Relaxed structures: KCN

In KCN, every K atom was replaced by Na or Rb. Each began in the structure of KCN, and the atoms and the lattice relaxed within its symmetry.

NaCN (Pmmn), relaxed in PBEsol (Quantum ESPRESSO):
{"group": "Pmmn", "origin": 2, "cell": {"a": 3.576, "b": 5.408, "c": 4.853}, "sites": [["C", "2b", 0.25, 0.75, 0.376], ["N", "2b", 0.25, 0.75, 0.1336], ["Na", "2a", 0.25, 0.25, 0.2195]]}

RbCN (Pmmn), held on the lattice of KCN, relaxed in PBEsol (Quantum ESPRESSO):
{"group": "Pmmn", "origin": 2, "cell": {"a": 4.145, "b": 6.068, "c": 5.274}, "sites": [["C", "2b", 0.25, 0.75, 0.3737], ["N", "2b", 0.25, 0.75, 0.1508], ["Rb", "2a", 0.25, 0.25, 0.2196]]}

RbCN (Pmmn), held on the lattice of KCN, relaxed in r2SCAN (VASP):
{"group": "Pmmn", "origin": 2, "cell": {"a": 4.193, "b": 6.069, "c": 5.303}, "sites": [["C", "2b", 0.25, 0.75, 0.3797], ["N", "2b", 0.25, 0.75, 0.1586], ["Rb", "2a", 0.25, 0.25, 0.212]]}
